Relaxed structures from a DFT study of an adlayer of MoCp on Mo(321)

They can include metastable forms and reference structures, such as a clean host or a free molecule. Learned potentials proposed many of the starting structures, and made any amorphous part.

A slab (C15H15Mo102), relaxed in rev-vdW-DF2 with the first 45 atoms held:
132
Lattice="13.6343 0 0 -5.9991 12.2436 0 0 0 27.5" pbc="T T F"
Mo 0 0 6
Mo 2.363 1.36 6
Mo 4.727 2.721 6
Mo 7.09 4.081 6
Mo 9.453 5.442 6
Mo -1.818 6.802 6
Mo 0.545 8.162 6
Mo 2.909 9.523 6
Mo 5.272 10.883 6
Mo 9.271 0.291 6.841
Mo 11.635 1.652 6.841
Mo 0.364 3.012 6.841
Mo 2.727 4.373 6.841
Mo 5.09 5.733 6.841
Mo 7.453 7.093 6.841
Mo -3.818 8.454 6.841
Mo -1.454 9.814 6.841
Mo 0.909 11.175 6.841
Mo 4.908 0.583 7.683
Mo 7.272 1.943 7.683
Mo 9.635 3.304 7.683
Mo -1.636 4.664 7.683
Mo 0.727 6.025 7.683
Mo 3.09 7.385 7.683
Mo 5.454 8.745 7.683
Mo 7.817 10.106 7.683
Mo -3.454 11.466 7.683
Mo 0.545 0.875 8.525
Mo 2.909 2.235 8.525
Mo 5.272 3.595 8.525
Mo 7.635 4.956 8.525
Mo 9.998 6.316 8.525
Mo -1.272 7.677 8.525
Mo 1.091 9.037 8.525
Mo 3.454 10.397 8.525
Mo 5.817 11.758 8.525
Mo 9.817 1.166 9.366
Mo 12.18 2.526 9.366
Mo 0.909 3.887 9.366
Mo 3.272 5.247 9.366
Mo 5.636 6.608 9.366
Mo 7.999 7.968 9.366
Mo -3.272 9.328 9.366
Mo -0.909 10.689 9.366
Mo 1.454 12.049 9.366
Mo 3.094 0.106 10.201
Mo 5.467 1.471 10.203
Mo 7.823 2.83 10.19
Mo 10.192 4.192 10.205
Mo -1.075 5.559 10.214
Mo 1.283 6.917 10.213
Mo 3.65 8.269 10.226
Mo 5.997 9.633 10.221
Mo -5.278 10.99 10.214
Mo 12.376 0.424 11.072
Mo 1.103 1.786 11.053
Mo 3.488 3.148 11.06
Mo 5.846 4.51 11.08
Mo 8.207 5.869 11.073
Mo -3.061 7.219 11.084
Mo -0.701 8.587 11.089
Mo 1.668 9.946 11.07
Mo 4.022 11.308 11.074
Mo 8.017 0.712 11.893
Mo 10.372 2.058 11.899
Mo -0.884 3.43 11.903
Mo 1.488 4.781 11.925
Mo 3.86 6.159 11.903
Mo 6.224 7.502 11.936
Mo 8.577 8.881 11.915
Mo -2.726 10.235 11.877
Mo -0.341 11.575 11.905
Mo 3.586 0.957 12.661
Mo 8.354 3.695 12.699
Mo 10.749 5.062 12.741
Mo -4.785 11.858 12.743
Mo 6.007 2.331 12.759
Mo -0.514 6.446 12.782
Mo 1.834 7.78 12.781
Mo 4.16 9.165 12.784
Mo 6.519 10.492 12.765
Mo 12.909 1.264 13.493
Mo 1.653 2.565 13.537
Mo 4.01 3.941 13.533
Mo -0.193 9.467 13.48
Mo 2.194 10.802 13.507
Mo 4.483 12.176 13.517
Mo 6.401 5.301 13.594
Mo 8.755 6.706 13.59
Mo -2.534 8.057 13.562
Mo 6.197 0.237 14.243
Mo 2.05 5.578 14.231
Mo 4.38 6.952 14.219
Mo 6.719 8.331 14.246
Mo -4.574 9.7 14.223
Mo -2.273 11.138 14.227
Mo 8.563 1.661 14.317
Mo 10.938 2.949 14.285
Mo -0.344 4.295 14.297
Mo 4.056 1.609 15.043
Mo 8.953 4.507 15.155
Mo -2.251 5.925 15.195
H 5.9 4.171 15.638
H 7.283 1.91 16.001
H 0.322 7.444 16.035
C 6.894 4.143 16.118
C 7.697 2.939 16.247
H 1.351 1.293 16.417
C -0.553 6.995 16.502
H -1.99 8.706 16.584
H -2.996 11.402 16.619
C 3.302 0.214 16.722
C 2.405 1.333 16.686
C -1.777 7.659 16.782
H 0.121 4.889 16.948
C 7.479 5.146 16.947
C -0.677 5.638 16.93
C 3.134 2.491 17.09
H 7.105 6.16 17.068
C 4.587 0.695 17.156
C 8.75 3.23 17.182
H 2.739 3.502 17.153
H 5.461 0.079 17.364
C 4.469 2.1 17.376
C -2.658 6.725 17.399
H 9.502 2.524 17.526
C -1.979 5.476 17.498
C 8.616 4.583 17.583
H 5.269 2.761 17.7
H 9.969 6.957 17.731
H 11.286 4.556 17.936
H 9.247 5.091 18.302

A slab (C15H15Mo102), relaxed in rev-vdW-DF2 with the first 45 atoms held:
132
Lattice="13.6343 0 0 -5.9991 12.2436 0 0 0 27.5" pbc="T T F"
Mo 0 0 6
Mo 2.363 1.36 6
Mo 4.727 2.721 6
Mo 7.09 4.081 6
Mo 9.453 5.442 6
Mo -1.818 6.802 6
Mo 0.545 8.162 6
Mo 2.909 9.523 6
Mo 5.272 10.883 6
Mo 9.271 0.291 6.841
Mo 11.635 1.652 6.841
Mo 0.364 3.012 6.841
Mo 2.727 4.373 6.841
Mo 5.09 5.733 6.841
Mo 7.453 7.093 6.841
Mo -3.818 8.454 6.841
Mo -1.454 9.814 6.841
Mo 0.909 11.175 6.841
Mo 4.908 0.583 7.683
Mo 7.272 1.943 7.683
Mo 9.635 3.304 7.683
Mo -1.636 4.664 7.683
Mo 0.727 6.025 7.683
Mo 3.09 7.385 7.683
Mo 5.454 8.745 7.683
Mo 7.817 10.106 7.683
Mo -3.454 11.466 7.683
Mo 0.545 0.875 8.525
Mo 2.909 2.235 8.525
Mo 5.272 3.595 8.525
Mo 7.635 4.956 8.525
Mo 9.998 6.316 8.525
Mo -1.272 7.677 8.525
Mo 1.091 9.037 8.525
Mo 3.454 10.397 8.525
Mo 5.817 11.758 8.525
Mo 9.817 1.166 9.366
Mo 12.18 2.526 9.366
Mo 0.909 3.887 9.366
Mo 3.272 5.247 9.366
Mo 5.636 6.608 9.366
Mo 7.999 7.968 9.366
Mo -3.272 9.328 9.366
Mo -0.909 10.689 9.366
Mo 1.454 12.049 9.366
Mo 3.108 0.112 10.199
Mo 5.465 1.473 10.21
Mo 7.814 2.829 10.218
Mo 10.188 4.188 10.223
Mo -1.084 5.556 10.215
Mo 1.274 6.906 10.187
Mo 3.638 8.269 10.211
Mo 6.006 9.631 10.213
Mo -5.265 10.996 10.212
Mo 12.376 0.415 11.074
Mo 1.116 1.782 11.056
Mo 3.484 3.151 11.083
Mo 5.838 4.508 11.087
Mo 8.206 5.86 11.065
Mo -3.064 7.222 11.055
Mo -0.697 8.596 11.075
Mo 1.652 9.95 11.075
Mo 4.025 11.306 11.079
Mo 8.043 0.725 11.923
Mo 10.383 2.095 11.903
Mo -0.879 3.412 11.896
Mo 1.478 4.79 11.905
Mo 3.824 6.149 11.899
Mo 6.205 7.504 11.905
Mo 8.558 8.863 11.912
Mo -2.703 10.215 11.89
Mo -0.325 11.59 11.938
Mo 3.604 0.957 12.682
Mo -0.561 6.401 12.713
Mo 1.788 7.761 12.689
Mo 4.17 9.143 12.75
Mo 6.009 2.35 12.816
Mo 8.347 3.716 12.783
Mo 10.706 5.082 12.765
Mo 6.551 10.509 12.785
Mo -4.741 11.854 12.753
Mo 12.903 1.264 13.463
Mo 6.366 5.366 13.502
Mo 8.731 6.686 13.491
Mo -2.569 8.061 13.46
Mo 1.658 2.614 13.555
Mo 3.978 3.977 13.568
Mo -0.145 9.38 13.614
Mo 2.212 10.776 13.588
Mo 4.554 12.123 13.573
Mo 8.568 1.535 14.239
Mo 10.892 2.89 14.223
Mo -0.368 4.214 14.193
Mo -4.507 9.684 14.23
Mo -2.225 11.116 14.231
Mo 6.191 0.238 14.285
Mo 1.965 5.74 14.304
Mo 4.362 7.022 14.266
Mo 6.723 8.381 14.304
Mo 4.058 1.673 15.057
Mo 2.324 8.556 15.15
Mo 4.807 9.965 15.203
H -0.787 8.41 15.534
H 0.512 6.062 15.892
C 0.226 8.323 16.001
H 7.391 11.403 16.105
C 0.941 7.067 16.181
C 6.501 10.964 16.555
H 11.107 0.468 16.663
H 3.766 4.23 16.771
C 5.293 11.655 16.836
H 6.156 3.004 16.933
C 3.922 3.162 16.909
C 0.829 9.285 16.877
C 6.337 9.599 16.949
C 2.902 2.166 17.03
H 1.83 2.346 17.009
C 5.186 2.518 17.007
H 7.119 8.833 16.966
H 0.509 10.317 16.989
C 3.544 0.902 17.205
C 4.959 1.122 17.184
C 1.96 7.293 17.169
H 5.727 0.368 17.353
C 4.379 10.729 17.417
H -2.953 12.191 17.363
C 5.023 9.46 17.496
H 2.643 6.542 17.561
C 1.896 8.653 17.563
H 3.373 10.977 17.742
H 4.619 8.542 17.909
H 2.533 9.121 18.305

A slab (C15H15Mo102), relaxed in rev-vdW-DF2 with the first 45 atoms held:
132
Lattice="13.6343 0 0 -5.9991 12.2436 0 0 0 27.5" pbc="T T F"
Mo 0 0 6
Mo 2.363 1.36 6
Mo 4.727 2.721 6
Mo 7.09 4.081 6
Mo 9.453 5.442 6
Mo -1.818 6.802 6
Mo 0.545 8.162 6
Mo 2.909 9.523 6
Mo 5.272 10.883 6
Mo 9.271 0.291 6.841
Mo 11.635 1.652 6.841
Mo 0.364 3.012 6.841
Mo 2.727 4.373 6.841
Mo 5.09 5.733 6.841
Mo 7.453 7.093 6.841
Mo -3.818 8.454 6.841
Mo -1.454 9.814 6.841
Mo 0.909 11.175 6.841
Mo 4.908 0.583 7.683
Mo 7.272 1.943 7.683
Mo 9.635 3.304 7.683
Mo -1.636 4.664 7.683
Mo 0.727 6.025 7.683
Mo 3.09 7.385 7.683
Mo 5.454 8.745 7.683
Mo 7.817 10.106 7.683
Mo -3.454 11.466 7.683
Mo 0.545 0.875 8.525
Mo 2.909 2.235 8.525
Mo 5.272 3.595 8.525
Mo 7.635 4.956 8.525
Mo 9.998 6.316 8.525
Mo -1.272 7.677 8.525
Mo 1.091 9.037 8.525
Mo 3.454 10.397 8.525
Mo 5.817 11.758 8.525
Mo 9.817 1.166 9.366
Mo 12.18 2.526 9.366
Mo 0.909 3.887 9.366
Mo 3.272 5.247 9.366
Mo 5.636 6.608 9.366
Mo 7.999 7.968 9.366
Mo -3.272 9.328 9.366
Mo -0.909 10.689 9.366
Mo 1.454 12.049 9.366
Mo 3.108 0.112 10.198
Mo 5.465 1.474 10.21
Mo 7.813 2.829 10.218
Mo 10.188 4.188 10.223
Mo -1.084 5.556 10.216
Mo 1.274 6.906 10.187
Mo 3.638 8.269 10.211
Mo 6.006 9.63 10.213
Mo -5.265 10.996 10.212
Mo 12.376 0.415 11.074
Mo 1.115 1.782 11.055
Mo 3.483 3.151 11.083
Mo 5.838 4.508 11.087
Mo 8.205 5.86 11.065
Mo -3.064 7.222 11.055
Mo -0.697 8.596 11.076
Mo 1.653 9.95 11.075
Mo 4.025 11.306 11.079
Mo 8.042 0.725 11.923
Mo 10.383 2.095 11.902
Mo -0.879 3.412 11.896
Mo 1.478 4.791 11.906
Mo 3.824 6.148 11.9
Mo 6.204 7.504 11.905
Mo 8.558 8.863 11.912
Mo -2.703 10.214 11.889
Mo -0.325 11.589 11.937
Mo 3.604 0.957 12.678
Mo -0.561 6.401 12.714
Mo 1.788 7.761 12.69
Mo 6.007 2.349 12.817
Mo 8.347 3.717 12.783
Mo 10.706 5.083 12.765
Mo 4.17 9.142 12.75
Mo 6.551 10.509 12.785
Mo -4.741 11.854 12.753
Mo 12.903 1.264 13.463
Mo 6.365 5.364 13.503
Mo 8.731 6.686 13.491
Mo -2.569 8.062 13.46
Mo 1.656 2.614 13.554
Mo 3.976 3.974 13.569
Mo -0.145 9.382 13.614
Mo 2.213 10.776 13.588
Mo 4.554 12.123 13.573
Mo 8.569 1.536 14.239
Mo 10.891 2.89 14.223
Mo -0.369 4.213 14.193
Mo -4.507 9.684 14.23
Mo -2.224 11.117 14.231
Mo 6.194 0.242 14.285
Mo 1.966 5.738 14.305
Mo 4.362 7.02 14.268
Mo 6.724 8.381 14.304
Mo 4.048 1.661 15.056
Mo 2.325 8.557 15.15
Mo 4.807 9.966 15.203
H -0.786 8.41 15.537
H 0.514 6.063 15.894
C 0.227 8.323 16.003
H 7.388 11.41 16.104
C 0.944 7.068 16.183
C 6.5 10.969 16.554
H 11.101 0.469 16.665
C 5.29 11.657 16.837
H 5.905 3.341 16.892
H 3.311 4.07 16.873
C 0.83 9.287 16.878
C 6.34 9.604 16.947
C 5.054 2.672 16.987
C 3.686 3.055 16.972
H 7.125 8.84 16.964
H 0.508 10.318 16.993
C 5.113 1.25 17.114
H 1.8 1.843 17.108
C 2.887 1.877 17.091
H 6.023 0.661 17.234
C 3.768 0.758 17.192
C 1.964 7.295 17.169
C 4.379 10.727 17.418
H -2.526 11.965 17.35
C 5.027 9.46 17.495
H 2.65 6.547 17.56
C 1.898 8.655 17.563
H 3.373 10.972 17.743
H 4.626 8.54 17.908
H 2.536 9.123 18.305

A slab (C15H15Mo102), relaxed in rev-vdW-DF2 with the first 45 atoms held:
132
Lattice="13.6343 0 0 -5.9991 12.2436 0 0 0 27.5" pbc="T T F"
Mo 0 0 6
Mo 2.363 1.36 6
Mo 4.727 2.721 6
Mo 7.09 4.081 6
Mo 9.453 5.442 6
Mo -1.818 6.802 6
Mo 0.545 8.162 6
Mo 2.909 9.523 6
Mo 5.272 10.883 6
Mo 9.271 0.291 6.841
Mo 11.635 1.652 6.841
Mo 0.364 3.012 6.841
Mo 2.727 4.373 6.841
Mo 5.09 5.733 6.841
Mo 7.453 7.093 6.841
Mo -3.818 8.454 6.841
Mo -1.454 9.814 6.841
Mo 0.909 11.175 6.841
Mo 4.908 0.583 7.683
Mo 7.272 1.943 7.683
Mo 9.635 3.304 7.683
Mo -1.636 4.664 7.683
Mo 0.727 6.025 7.683
Mo 3.09 7.385 7.683
Mo 5.454 8.745 7.683
Mo 7.817 10.106 7.683
Mo -3.454 11.466 7.683
Mo 0.545 0.875 8.525
Mo 2.909 2.235 8.525
Mo 5.272 3.595 8.525
Mo 7.635 4.956 8.525
Mo 9.998 6.316 8.525
Mo -1.272 7.677 8.525
Mo 1.091 9.037 8.525
Mo 3.454 10.397 8.525
Mo 5.817 11.758 8.525
Mo 9.817 1.166 9.366
Mo 12.18 2.526 9.366
Mo 0.909 3.887 9.366
Mo 3.272 5.247 9.366
Mo 5.636 6.608 9.366
Mo 7.999 7.968 9.366
Mo -3.272 9.328 9.366
Mo -0.909 10.689 9.366
Mo 1.454 12.049 9.366
Mo 3.093 0.107 10.224
Mo 5.463 1.472 10.216
Mo 7.825 2.827 10.19
Mo 10.182 4.194 10.205
Mo -1.085 5.547 10.22
Mo 1.281 6.911 10.217
Mo 3.648 8.276 10.215
Mo 6.005 9.636 10.198
Mo -5.268 10.992 10.209
Mo 12.389 0.434 11.082
Mo 1.11 1.784 11.073
Mo 3.481 3.143 11.052
Mo 5.851 4.502 11.065
Mo 8.2 5.873 11.083
Mo -3.066 7.225 11.089
Mo -0.708 8.578 11.072
Mo 1.663 9.943 11.063
Mo 4.016 11.306 11.07
Mo 8.021 0.702 11.899
Mo 10.374 2.058 11.907
Mo -0.89 3.447 11.904
Mo 1.473 4.782 11.915
Mo 3.857 6.145 11.904
Mo 6.201 7.487 11.91
Mo 8.585 8.887 11.926
Mo -2.71 10.256 11.908
Mo -0.338 11.577 11.896
Mo 5.991 2.321 12.716
Mo 8.341 3.685 12.688
Mo 6.505 10.469 12.675
Mo 3.613 1.004 12.77
Mo 10.717 5.047 12.755
Mo -0.541 6.449 12.796
Mo 1.821 7.783 12.765
Mo 4.153 9.136 12.761
Mo -4.742 11.884 12.822
Mo 1.646 2.611 13.488
Mo 3.991 3.975 13.451
Mo -0.189 9.432 13.465
Mo 2.174 10.792 13.502
Mo 12.92 1.249 13.567
Mo 6.396 5.293 13.605
Mo 8.733 6.719 13.592
Mo -2.521 8.034 13.578
Mo 4.529 12.146 13.562
Mo 6.17 0.138 14.195
Mo 2.035 5.582 14.224
Mo 4.38 6.972 14.226
Mo 6.667 8.399 14.249
Mo -2.177 11.051 14.228
Mo 8.526 1.643 14.306
Mo 10.9 2.928 14.279
Mo -0.366 4.299 14.294
Mo -4.546 9.764 14.274
Mo 8.867 4.473 15.148
Mo 6.928 11.19 15.053
Mo -2.29 5.878 15.205
H 5.783 4.219 15.578
H 7.152 1.918 15.952
C 6.783 4.165 16.056
H 0.304 7.324 16.1
C 7.553 2.942 16.216
C -0.588 6.889 16.548
H -1.976 8.639 16.637
C -1.796 7.583 16.82
H 12.404 1.409 16.872
C 7.369 5.157 16.905
H 1.262 0.397 16.978
C 12.658 0.355 16.968
H 0.03 4.764 16.979
C -0.752 5.529 16.955
H 7.011 6.178 17.016
C 5.734 11.512 17.041
H 4.649 11.591 17.018
C -5.659 12.068 17.035
C 8.589 3.215 17.175
C 6.485 10.303 17.163
C 7.877 10.649 17.151
H 6.072 9.305 17.294
H 8.709 9.959 17.291
C -2.711 6.663 17.41
C -2.067 5.395 17.503
H 9.31 2.491 17.55
C 8.475 4.573 17.569
H 9.917 6.914 17.733
H 11.164 4.482 17.927
H 9.105 5.07 18.298

A slab (C20H20Mo103), relaxed in rev-vdW-DF2 with the first 45 atoms held:
143
Lattice="13.6343 0 0 -5.9991 12.2436 0 0 0 27.5" pbc="T T F"
Mo 0 0 6
Mo 2.363 1.36 6
Mo 4.727 2.721 6
Mo 7.09 4.081 6
Mo 9.453 5.442 6
Mo -1.818 6.802 6
Mo 0.545 8.162 6
Mo 2.909 9.523 6
Mo 5.272 10.883 6
Mo 9.271 0.291 6.841
Mo 11.635 1.652 6.841
Mo 0.364 3.012 6.841
Mo 2.727 4.373 6.841
Mo 5.09 5.733 6.841
Mo 7.453 7.093 6.841
Mo -3.818 8.454 6.841
Mo -1.454 9.814 6.841
Mo 0.909 11.175 6.841
Mo 4.908 0.583 7.683
Mo 7.272 1.943 7.683
Mo 9.635 3.304 7.683
Mo -1.636 4.664 7.683
Mo 0.727 6.025 7.683
Mo 3.09 7.385 7.683
Mo 5.454 8.745 7.683
Mo 7.817 10.106 7.683
Mo -3.454 11.466 7.683
Mo 0.545 0.875 8.525
Mo 2.909 2.235 8.525
Mo 5.272 3.595 8.525
Mo 7.635 4.956 8.525
Mo 9.998 6.316 8.525
Mo -1.272 7.677 8.525
Mo 1.091 9.037 8.525
Mo 3.454 10.397 8.525
Mo 5.817 11.758 8.525
Mo 9.817 1.166 9.366
Mo 12.18 2.526 9.366
Mo 0.909 3.887 9.366
Mo 3.272 5.247 9.366
Mo 5.636 6.608 9.366
Mo 7.999 7.968 9.366
Mo -3.272 9.328 9.366
Mo -0.909 10.689 9.366
Mo 1.454 12.049 9.366
Mo 3.095 0.107 10.22
Mo 5.464 1.476 10.216
Mo 7.819 2.826 10.188
Mo 10.173 4.189 10.205
Mo -1.089 5.547 10.22
Mo 1.279 6.915 10.213
Mo 3.648 8.267 10.189
Mo 6.001 9.634 10.208
Mo -5.277 10.989 10.216
Mo 12.38 0.427 11.092
Mo 1.105 1.777 11.072
Mo 3.481 3.146 11.051
Mo 5.844 4.511 11.072
Mo 8.192 5.872 11.08
Mo -3.071 7.225 11.08
Mo -0.711 8.582 11.061
Mo 1.671 9.948 11.059
Mo 4.015 11.311 11.079
Mo 8.024 0.7 11.917
Mo 10.379 2.067 11.914
Mo -0.897 3.451 11.894
Mo 1.466 4.772 11.896
Mo 3.85 6.144 11.899
Mo 6.199 7.491 11.918
Mo 8.579 8.886 11.916
Mo -2.72 10.249 11.904
Mo -0.326 11.578 11.891
Mo 5.977 2.325 12.72
Mo 8.329 3.681 12.689
Mo 1.811 7.767 12.713
Mo 4.159 9.13 12.691
Mo 3.619 1.004 12.763
Mo 10.703 5.055 12.757
Mo -0.55 6.447 12.783
Mo 6.533 10.491 12.758
Mo -4.731 11.884 12.794
Mo -0.183 9.434 13.431
Mo 1.646 2.619 13.462
Mo 3.985 3.995 13.467
Mo 12.92 1.259 13.583
Mo 6.38 5.313 13.62
Mo 8.75 6.727 13.593
Mo -2.516 8.029 13.57
Mo 2.223 10.754 13.612
Mo 4.53 12.17 13.594
Mo 6.18 0.147 14.187
Mo 2.023 5.571 14.19
Mo -2.169 11.026 14.211
Mo 8.502 1.663 14.318
Mo 10.891 2.941 14.27
Mo -0.376 4.295 14.285
Mo 4.35 7.106 14.305
Mo 6.731 8.386 14.29
Mo -4.549 9.746 14.3
Mo 8.848 4.492 15.149
Mo -2.293 5.878 15.205
Mo 4.672 9.917 15.156
Mo 7.138 11.342 15.202
H 5.737 4.405 15.553
H 1.582 9.73 15.562
H 7.01 2.04 15.901
H 2.923 7.388 15.902
C 6.754 4.302 16.01
C 2.586 9.647 16.036
H 2.034 0.629 16.109
H 0.306 7.293 16.093
C 7.445 3.034 16.2
C 3.328 8.404 16.192
C 1.155 0.167 16.555
H -0.302 1.864 16.62
C -0.585 6.867 16.551
H -1.956 8.628 16.643
C -0.08 0.818 16.816
C -1.785 7.571 16.828
C 7.381 5.26 16.876
C 3.184 10.614 16.908
H 0.019 4.737 16.972
C -0.759 5.507 16.953
H 7.089 6.303 16.973
H -4.156 10.311 16.995
C -4.963 11.049 16.968
H 2.847 11.641 17.028
C 8.475 3.248 17.177
C 4.355 8.641 17.17
C -2.707 6.657 17.416
C 6.67 12.112 17.402
C -2.075 5.383 17.502
C 7.359 10.869 17.506
H 9.151 2.489 17.564
C 8.438 4.612 17.562
H 5.049 7.895 17.55
C 4.268 9.995 17.58
H 11.651 0.083 17.712
H 9.923 6.915 17.738
H 11.147 4.471 17.921
H 6.983 9.941 17.925
H 9.088 5.073 18.298
H 4.902 10.467 18.322

A slab (C20H20Mo103), relaxed in rev-vdW-DF2 with the first 45 atoms held:
143
Lattice="13.6343 0 0 -5.9991 12.2436 0 0 0 27.5" pbc="T T F"
Mo 0 0 6
Mo 2.363 1.36 6
Mo 4.727 2.721 6
Mo 7.09 4.081 6
Mo 9.453 5.442 6
Mo -1.818 6.802 6
Mo 0.545 8.162 6
Mo 2.909 9.523 6
Mo 5.272 10.883 6
Mo 9.271 0.291 6.841
Mo 11.635 1.652 6.841
Mo 0.364 3.012 6.841
Mo 2.727 4.373 6.841
Mo 5.09 5.733 6.841
Mo 7.453 7.093 6.841
Mo -3.818 8.454 6.841
Mo -1.454 9.814 6.841
Mo 0.909 11.175 6.841
Mo 4.908 0.583 7.683
Mo 7.272 1.943 7.683
Mo 9.635 3.304 7.683
Mo -1.636 4.664 7.683
Mo 0.727 6.025 7.683
Mo 3.09 7.385 7.683
Mo 5.454 8.745 7.683
Mo 7.817 10.106 7.683
Mo -3.454 11.466 7.683
Mo 0.545 0.875 8.525
Mo 2.909 2.235 8.525
Mo 5.272 3.595 8.525
Mo 7.635 4.956 8.525
Mo 9.998 6.316 8.525
Mo -1.272 7.677 8.525
Mo 1.091 9.037 8.525
Mo 3.454 10.397 8.525
Mo 5.817 11.758 8.525
Mo 9.817 1.166 9.366
Mo 12.18 2.526 9.366
Mo 0.909 3.887 9.366
Mo 3.272 5.247 9.366
Mo 5.636 6.608 9.366
Mo 7.999 7.968 9.366
Mo -3.272 9.328 9.366
Mo -0.909 10.689 9.366
Mo 1.454 12.049 9.366
Mo 3.095 0.107 10.22
Mo 5.464 1.476 10.216
Mo 7.818 2.826 10.188
Mo 10.173 4.189 10.205
Mo -1.089 5.547 10.22
Mo 1.279 6.915 10.213
Mo 3.648 8.267 10.188
Mo 6.001 9.634 10.208
Mo -5.277 10.989 10.215
Mo 12.38 0.427 11.092
Mo 1.105 1.776 11.072
Mo 3.481 3.146 11.051
Mo 5.844 4.511 11.072
Mo 8.192 5.872 11.08
Mo -3.071 7.224 11.08
Mo -0.711 8.582 11.061
Mo 1.671 9.948 11.059
Mo 4.015 11.311 11.079
Mo 8.024 0.7 11.916
Mo 10.379 2.067 11.914
Mo -0.897 3.45 11.894
Mo 1.466 4.772 11.897
Mo 3.85 6.145 11.9
Mo 6.198 7.491 11.918
Mo 8.579 8.885 11.915
Mo -2.721 10.249 11.904
Mo -0.326 11.578 11.891
Mo 5.977 2.325 12.72
Mo 8.329 3.68 12.69
Mo 1.811 7.767 12.713
Mo 4.158 9.13 12.691
Mo 3.618 1.004 12.763
Mo 10.704 5.054 12.756
Mo -0.55 6.447 12.782
Mo 6.533 10.49 12.757
Mo -4.731 11.883 12.794
Mo -0.185 9.434 13.431
Mo 1.646 2.619 13.464
Mo 3.983 3.995 13.468
Mo 12.922 1.259 13.585
Mo 6.379 5.312 13.619
Mo 8.75 6.727 13.593
Mo -2.515 8.028 13.571
Mo 2.223 10.753 13.613
Mo 4.532 12.172 13.593
Mo 6.179 0.149 14.186
Mo 2.025 5.573 14.19
Mo -2.168 11.025 14.211
Mo 8.502 1.665 14.319
Mo 10.891 2.94 14.27
Mo -0.375 4.293 14.286
Mo 4.351 7.111 14.308
Mo 6.728 8.385 14.289
Mo -4.548 9.742 14.299
Mo 8.847 4.495 15.148
Mo -2.29 5.874 15.205
Mo 4.668 9.926 15.154
Mo 7.144 11.333 15.201
H 5.733 4.398 15.544
H 1.568 9.73 15.531
H 7.017 2.042 15.911
H 2.926 7.406 15.92
C 6.75 4.303 16.004
C 2.573 9.665 16.011
H 2.11 0.492 16.125
H 0.337 7.235 16.099
C 7.447 3.04 16.204
C 3.32 8.428 16.199
C 1.206 0.073 16.564
H -0.162 1.842 16.616
C -0.563 6.825 16.554
H -1.897 8.615 16.645
C 0.004 0.787 16.816
C -1.749 7.555 16.83
C 7.368 5.27 16.866
C 3.154 10.65 16.876
H -0.004 4.683 16.973
C -0.766 5.468 16.954
H 7.069 6.312 16.956
H -4.217 10.183 17.008
C -4.984 10.962 16.976
H 2.808 11.676 16.974
C 8.472 3.267 17.183
C 4.333 8.689 17.185
C -2.69 6.659 17.416
C 6.703 12.127 17.399
C -2.084 5.372 17.501
C 7.327 10.85 17.506
H 9.152 2.514 17.576
C 8.427 4.633 17.56
H 5.028 7.955 17.586
C 4.233 10.05 17.57
H 11.693 0.148 17.7
H 9.945 6.936 17.737
H 11.119 4.468 17.92
H 6.904 9.945 17.927
H 9.071 5.103 18.294
H 4.855 10.542 18.31
